Relaxed structures: I41md NbAs(001) on Pnma Sr2Si(100)

4 cells of NbAs(001) on 1 of Sr2Si(100), with [1-10] along [010]; the film is strained by +4.8% and −2.1% in the plane and −0.9% along its normal. The learned potential PET-MAD placed the film on the substrate, for up to three pairs of terminations. DFT then relaxed up to 6 Å on each side of the interface, with the rest of the substrate held and the rest of the film rigid, and the same atoms of each slab alone.

The interface (16 As, 16 Nb, 12 Si and 24 Sr atoms), relaxed in r2SCAN+rVV10:
68
Lattice="5.1204 0 0 0 9.5599 0 0 0 48" pbc="T T F"
Sr 1.281 7.679 6.881
Sr 1.278 3.753 7.374
Si 3.845 5.834 8.144
Si 1.282 0.947 8.567
Sr 3.843 8.96 9.224
Sr 3.846 3.102 10.205
Sr 1.287 6.441 10.549
Sr 1.279 0.728 11.719
Si 3.84 8.579 12.427
Si 1.28 3.799 12.484
Sr 3.84 5.524 13.248
Sr 3.84 1.676 14.323
Sr 1.28 7.883 14.633
Sr 1.28 4.036 15.707
Si 1.28 0.981 16.529
Si 3.84 5.761 16.472
Sr 3.84 8.816 17.294
Sr 3.84 3.103 18.369
Sr 1.28 6.456 18.678
Sr 1.28 0.744 19.753
Si 3.84 8.579 20.518
Si 1.28 3.799 20.574
Sr 3.84 5.524 21.339
Sr 3.84 1.676 22.414
Sr 1.28 7.883 22.724
Sr 1.28 4.036 23.798
Si 1.28 0.981 24.62
Si 3.84 5.761 24.563
Sr 3.838 8.78 25.51
Sr 3.844 2.834 26.057
Sr 1.286 6.328 26.813
Sr 1.253 0.29 28.358
Si 3.821 8.481 28.601
Sr 3.848 5.683 29.281
Sr 3.8 2.031 29.466
Si 1.254 3.872 30.134
Nb 3.788 8.709 31.31
Nb 1.307 6.211 31.612
Nb 1.253 1.606 31.693
Nb 3.841 3.91 31.855
As 1.248 8.681 32.252
As 3.85 6.395 32.393
As 3.816 1.439 32.462
As 1.287 3.931 32.712
Nb 0.022 0.321 34.397
Nb 2.51 7.479 34.372
Nb 2.606 2.669 34.49
Nb 5.036 5.147 34.463
As 2.563 0.275 35.38
As 0.012 2.698 35.413
As 2.52 5.117 35.41
As 5.084 7.524 35.38
Nb 3.824 1.515 37.336
Nb 1.264 3.905 37.336
Nb 3.824 6.295 37.336
Nb 1.264 8.684 37.336
As 1.265 1.514 38.301
As 3.825 3.904 38.301
As 1.265 6.293 38.301
As 3.825 8.683 38.301
Nb 2.547 0.319 40.28
Nb 5.107 2.709 40.28
Nb 2.547 5.099 40.28
Nb 5.107 7.489 40.28
As 5.106 0.318 41.213
As 2.546 2.708 41.213
As 5.106 5.098 41.213
As 2.546 7.488 41.213

The strained slab of I41md NbAs(001) alone (16 As and 16 Nb atoms), relaxed in r2SCAN+rVV10:
32
Lattice="5.1204 0 0 0 9.5599 0 0 0 22.4" pbc="T T F"
Nb 1.482 1.496 6.357
Nb 3.602 3.891 6.357
Nb 1.483 6.277 6.354
Nb 3.603 8.669 6.353
As 3.984 1.504 7.079
As 1.101 3.882 7.08
As 3.984 6.286 7.08
As 1.101 8.661 7.08
Nb 2.542 2.693 9.032
Nb 2.542 7.473 9.033
Nb 5.104 0.304 9.094
Nb 5.102 5.083 9.094
As 2.543 0.303 10.021
As 5.103 2.693 10.038
As 2.542 5.083 10.021
As 5.103 7.473 10.038
Nb 3.823 1.498 11.978
Nb 1.262 3.888 11.978
Nb 3.823 6.278 11.978
Nb 1.262 8.668 11.978
As 1.264 1.497 12.944
As 3.824 3.887 12.944
As 1.264 6.277 12.944
As 3.824 8.667 12.944
Nb 2.546 0.303 14.922
Nb 5.106 2.693 14.922
Nb 2.546 5.083 14.922
Nb 5.106 7.473 14.922
As 5.105 0.302 15.855
As 2.544 2.692 15.855
As 5.105 5.082 15.855
As 2.544 7.472 15.855
